Relaxed point defects in Mg2AlIr5B2 (P4/mbm)

Each is one defect in a periodic cell, named by the atoms that it adds and removes. Nearby atoms may have rearranged, and its site needn't be the most stable one. Unless it was free, the lattice is the bulk crystal's, which may come from another functional.

One Mg vacancy (Al8B16Ir40Mg15), relaxed in r2SCAN:
79
Lattice="0 9.3871 -5.8389 9.3871 0 -5.8389 0 -9.3871 -5.8389" pbc="T T T"
B 8.216 -3.506 -14.586
Ir 6.703 -4.028 -13.138
Ir 8.694 -2 -13.128
Ir 4.69 -0.003 -13.137
Ir 7.374 0.675 -13.14
Ir 5.369 2.681 -13.14
Mg 7.726 -6.354 -11.678
Al 4.693 -4.689 -11.678
B 8.23 -3.499 -11.678
Mg 6.334 -1.672 -11.678
B 3.503 -1.19 -11.678
Al 0.004 -0.001 -11.678
Al 9.385 0.002 -11.678
B 5.875 1.181 -11.678
Mg 3.022 1.64 -11.678
Mg 7.737 3.043 -11.678
Al 4.695 4.692 -11.678
B 8.212 5.882 -11.678
Ir 7.38 -8.715 -10.218
Ir 5.366 -6.701 -10.218
Ir 6.703 -4.028 -10.218
Ir 4.016 -2.685 -10.21
Ir 8.694 -2 -10.228
Ir 2.008 -0.678 -10.21
Ir 4.69 -0.003 -10.219
Ir 7.374 0.675 -10.216
Ir 0.666 2.009 -10.218
Ir 5.369 2.681 -10.216
Ir 2.694 4.001 -10.228
Ir 6.717 5.359 -10.217
Ir 8.721 7.379 -10.213
B 5.872 -8.209 -8.764
Mg 7.742 -6.339 -8.765
Al 4.695 -4.69 -8.752
B 8.216 -3.506 -8.77
Mg 6.345 -1.668 -8.757
Al 0.004 0.001 -8.752
B 5.872 1.179 -8.753
Mg 3.026 1.651 -8.757
Mg 7.742 3.049 -8.752
B 1.187 3.522 -8.77
Al 4.695 4.697 -8.765
Mg 6.345 7.719 -8.759
B 1.187 -5.865 -8.747
B 3.496 -1.197 -8.74
Mg 1.66 -3.034 -8.609
Ir 0.666 -7.378 -7.299
Ir 2.694 -5.387 -7.289
Ir -0.001 -4.694 -7.269
Ir 6.717 -4.029 -7.3
Ir 4.049 -2.679 -7.278
Ir 8.721 -2.008 -7.304
Ir 2.015 -0.644 -7.278
Ir 4.697 0.003 -7.302
Ir 7.38 0.672 -7.298
Ir 0.665 2.023 -7.3
Ir 5.366 2.686 -7.298
Ir 2.685 4.027 -7.304
Ir 0.013 4.706 -7.309
Ir 4.016 6.702 -7.307
Ir 2.008 8.709 -7.307
B 1.195 -5.851 -5.839
Mg 6.362 -1.649 -5.839
B 3.455 -1.238 -5.839
B 5.87 1.176 -5.839
Mg 3.045 1.669 -5.839
B 1.189 3.518 -5.839
Mg 1.659 6.352 -5.839
Ir -0.001 -4.694 -4.409
Ir 4.049 -2.679 -4.4
Ir 2.015 -0.644 -4.4
Ir 4.697 0.003 -4.375
Ir 0.665 2.023 -4.378
Ir 2.685 4.027 -4.374
Ir 0.013 4.706 -4.369
Mg 1.66 -3.034 -3.069
B 3.496 -1.197 -2.938
Al 0.004 0.001 -2.926
Mg 3.026 1.651 -2.92
